Relaxed crystal structures

Zn2Ti3O8 (P4332), relaxed in r2SCAN:
{"group": "P4_332", "cell": {"a": 8.375}, "sites": [["Zn", "8c", 0.2565, 0.2565, 0.2565], ["Ti", "12d", 0.125, 0.3628, 0.8872], ["O", "8c", 0.3916, 0.3916, 0.3916], ["O", "24e", 0.1071, 0.1397, 0.3911]]}
